Relaxed crystal structures

Rb3GaF6 (Fm-3m), relaxed in r2SCAN:
{"group": "Fm-3m", "cell": {"a": 9.009}, "sites": [["Rb", "4a", 0, 0, 0], ["Rb", "8c", 0.25, 0.25, 0.25], ["Ga", "4b", 0.5, 0.5, 0.5], ["F", "24e", 0.2897, 0, 0]]}

Na3LuF6 (P21/c), relaxed in r2SCAN:
{"group": "P2_1/n", "cell": {"a": 5.668, "b": 5.867, "c": 8.253, "beta": 91.77}, "sites": [["Lu", "2a", 0, 0, 0], ["Na", "2d", 0, 0, 0.5], ["Na", "4e", 0.5156, 0.9443, 0.232], ["F", "4e", 0.1359, 0.0823, 0.237], ["F", "4e", 0.6867, 0.1783, 0.0522], ["F", "4e", 0.1756, 0.2949, 0.9108]]}

Na3LuF6 (Pc), relaxed in r2SCAN:
{"group": "Pn", "cell": {"a": 5.7, "b": 5.846, "c": 8.174, "beta": 90.47}, "sites": [["Lu", "2a", 0, 0.7848, 0], ["Na", "2a", 0.0019, 0.7253, 0.4948], ["Na", "2a", 0.5069, 0.7011, 0.2231], ["Na", "2a", 0.4971, 0.7793, 0.7251], ["F", "2a", 0.1366, 0.8381, 0.2442], ["F", "2a", 0.8754, 0.6729, 0.7673], ["F", "2a", 0.7128, 0.9801, 0.0912], ["F", "2a", 0.3333, 0.6318, 0.9572], ["F", "2a", 0.1394, 0.1167, 0.9507], ["F", "2a", 0.8098, 0.5019, 0.0957]]}

Rb3LuF6 (C2/c), relaxed in r2SCAN:
{"group": "C2/c", "cell": {"a": 21.703, "b": 6.661, "c": 10.938, "beta": 100.5}, "sites": [["Lu", "4c", 0.25, 0.25, 0], ["Lu", "4e", 0, 0.2183, 0.25], ["Rb", "8f", 0.0527, 0.7564, 0.4372], ["Rb", "8f", 0.1679, 0.2023, 0.3081], ["Rb", "8f", 0.1471, 0.6993, 0.1427], ["F", "8f", 0.0548, 0.2156, 0.4316], ["F", "8f", 0.0576, 0.4333, 0.182], ["F", "8f", 0.0592, 0.981, 0.2064], ["F", "8f", 0.2494, 0.6142, 0.6772], ["F", "8f", 0.3287, 0.9336, 0.5758], ["F", "8f", 0.317, 0.5326, 0.4679]]}

Na3LuF6 (P-1), relaxed in r2SCAN:
{"group": "P-1", "cell": {"a": 7.043, "b": 7.31, "c": 6.985, "alpha": 68.03, "beta": 74.72, "gamma": 113.54}, "sites": [["Lu", "2i", 0.7861, 0.9551, 0.2626], ["Na", "2i", 0.2944, 0.9653, 0.2405], ["Na", "2i", 0.8027, 0.4847, 0.2486], ["Na", "2i", 0.2838, 0.4931, 0.2358], ["F", "2i", 0.5917, 0.7632, 0.6536], ["F", "2i", 0.077, 0.7587, 0.6905], ["F", "2i", 0.5706, 0.2597, 0.6507], ["F", "2i", 0.0914, 0.2656, 0.6257], ["F", "2i", 0.18, 0.1763, -0.01], ["F", "2i", 0.7498, 0.2072, 0.0034]]}

Na3LuF6 (P21/c), relaxed in r2SCAN:
{"group": "P2_1/n", "cell": {"a": 6.612, "b": 8.682, "c": 8.669, "beta": 91.43}, "sites": [["Lu", "4e", 0.1299, 0.308, 0.9922], ["Na", "4e", 0.6267, 0.3063, 0.9972], ["Na", "4e", 0.1255, 0.4991, 0.3222], ["Na", "4e", 0.6142, 0.5113, 0.3056], ["F", "4e", 0.3611, 0.136, 0.9533], ["F", "4e", 0.8901, 0.1414, 0.9548], ["F", "4e", 0.3656, 0.4386, 0.1037], ["F", "4e", 0.8938, 0.4441, 0.1047], ["F", "4e", 0.1315, 0.1977, 0.2162], ["F", "4e", 0.1342, 0.3051, 0.7438]]}

Na3LuF6 (P-1), relaxed in r2SCAN:
{"group": "P-1", "cell": {"a": 6.81, "b": 6.868, "c": 7.12, "alpha": 57.78, "beta": 74.87, "gamma": 89.89}, "sites": [["Lu", "2i", 0.8149, 0.0365, 0.2143], ["Na", "2i", 0.3253, 0.0305, 0.2013], ["Na", "2i", 0.5628, 0.4854, 0.2284], ["Na", "2i", 0.0492, 0.4634, 0.2509], ["F", "2i", 0.7429, 0.7528, 0.5675], ["F", "2i", 0.2423, 0.7947, 0.5937], ["F", "2i", 0.4108, 0.1751, 0.7921], ["F", "2i", 0.9372, 0.1628, 0.8206], ["F", "2i", 0.0967, 0.289, 0.0549], ["F", "2i", 0.6289, 0.2944, 0.0428]]}

Na3LuF6 (P21/c), relaxed in r2SCAN:
{"group": "P2_1/n", "cell": {"a": 6.417, "b": 8.59, "c": 8.801, "beta": 88.24}, "sites": [["Lu", "4e", 0.1288, 0.4945, 0.2998], ["Na", "4e", 0.6273, 0.5212, 0.3124], ["Na", "4e", 0.1226, 0.2986, 0.9791], ["Na", "4e", 0.6263, 0.3222, 1.0126], ["F", "4e", 0.3588, 0.3825, 0.4397], ["F", "4e", 0.892, 0.3812, 0.4551], ["F", "4e", 0.3441, 0.4484, 0.1111], ["F", "4e", 0.8984, 0.4306, 0.134], ["F", "4e", 0.3508, 0.6916, 0.2739], ["F", "4e", 0.9078, 0.6826, 0.2774]]}

Rb3LuF6 (P21/c), relaxed in r2SCAN:
{"group": "P2_1/c", "cell": {"a": 11.245, "b": 6.688, "c": 10.951, "beta": 108.36}, "sites": [["Lu", "2a", 0, 0, 0], ["Lu", "2d", 0.5, 0, 0.5], ["Rb", "4e", 0.1669, 0.9486, 0.3884], ["Rb", "4e", 0.2021, 0.0457, 0.7435], ["Rb", "4e", 0.394, 1.0104, 0.1304], ["F", "4e", -0.003, 0.8614, 0.8226], ["F", "4e", 0.1501, 0.1905, -0.0057], ["F", "4e", 0.1427, 0.794, 0.1], ["F", "4e", 0.3918, 0.0287, 0.6266], ["F", "4e", 0.3707, 0.1781, 0.3598], ["F", "4e", 0.3951, 0.7374, 0.4161]]}

Na3TlF6 (P21/c), relaxed in r2SCAN:
{"group": "P2_1/n", "cell": {"a": 5.688, "b": 5.902, "c": 8.26, "beta": 91.91}, "sites": [["Tl", "2a", 0, 0, 0], ["Na", "2d", 0, 0, 0.5], ["Na", "4e", 0.5163, 0.941, 0.2309], ["F", "4e", 0.1407, 0.0844, 0.2409], ["F", "4e", 0.6819, 0.1788, 0.0529], ["F", "4e", 0.1812, 0.2969, 0.9078]]}

Rb3LuF6 (C2/c), relaxed in r2SCAN:
{"group": "C2/c", "cell": {"a": 34.198, "b": 6.691, "c": 11.406, "beta": 109.91}, "sites": [["Lu", "4e", 0, 0.2321, 0.25], ["Lu", "8f", 0.1666, 0.7549, 0.5809], ["Rb", "4d", 0.25, 0.75, 0], ["Rb", "8f", 0.0431, 0.7124, 0.45], ["Rb", "8f", 0.1212, 0.2075, 0.3723], ["Rb", "8f", 0.0858, 0.7394, 0.1664], ["Rb", "8f", 0.2123, 0.6999, 0.2911], ["F", "8f", 0.0196, 0.2635, 0.4476], ["F", "8f", 0.0466, 0.4489, 0.2542], ["F", "8f", 0.0443, 1, 0.2665], ["F", "8f", 0.184, 0.7009, 0.777], ["F", "8f", 0.2071, 1.0085, 0.6132], ["F", "8f", 0.2173, 0.5696, 0.5795], ["F", "8f", 0.1505, 0.8068, 0.3855], ["F", "8f", 0.1256, 0.5038, 0.548], ["F", "8f", 0.1154, 0.9369, 0.5798]]}

Na3LuF6 (P21/m), relaxed in r2SCAN:
{"group": "P2_1/m", "cell": {"a": 5.583, "b": 7.344, "c": 6.352, "beta": 72.86}, "sites": [["Na", "4f", -0.0264, 0.0126, 0.2613], ["Na", "2e", 0.4739, 0.25, 0.3821], ["Lu", "2e", 0.5049, 0.25, 0.8761], ["F", "2e", 0.2091, 0.25, 0.1797], ["F", "2e", 0.2123, 0.25, 0.7216], ["F", "4f", 0.2982, 0.5735, 0.3986], ["F", "4f", 0.3068, 0.566, 0.9419]]}

Na3LuF6 (Ia-3), relaxed in r2SCAN:
{"group": "Ia-3", "cell": {"a": 10.519}, "sites": [["Lu", "8b", 0.25, 0.25, 0.25], ["Na", "24d", 0.9642, 0, 0.25], ["F", "48e", 0.3816, 0.1661, 0.3802]]}

Na3LuF6 (R3), relaxed in r2SCAN:
{"group": "R3", "cell": {"a": 5.708, "c": 15.024}, "sites": [["Lu", "3a", 0, 0, 0.34], ["Na", "3a", 0, 0, 0.1304], ["Na", "3a", 0, 0, 0.634], ["Na", "3a", 0, 0, 0.8443], ["F", "9b", 0.2896, 0.0088, 0.2466], ["F", "9b", 0.04, 0.694, 0.4066]]}

Na3LuF6 (P-1), relaxed in r2SCAN:
{"group": "P-1", "cell": {"a": 6.327, "b": 5.608, "c": 7.894, "alpha": 84.29, "beta": 68.31, "gamma": 73.89}, "sites": [["Lu", "2i", -0.0013, 0.5039, 0.2473], ["Na", "2i", 0.4853, 0.5117, 0.2657], ["Na", "2i", 0.2712, -0.0245, -0.0167], ["Na", "1b", 0, 0, 0.5], ["Na", "1f", 0.5, 0, 0.5], ["F", "2i", 0.1676, 0.7876, 0.245], ["F", "2i", 0.6855, 0.7837, 0.2545], ["F", "2i", 0.9178, 0.3098, 0.0499], ["F", "2i", 0.1794, 0.3138, 0.4491], ["F", "2i", 0.3561, 0.2888, 0.0945], ["F", "2i", 0.7421, 0.2933, 0.4088]]}
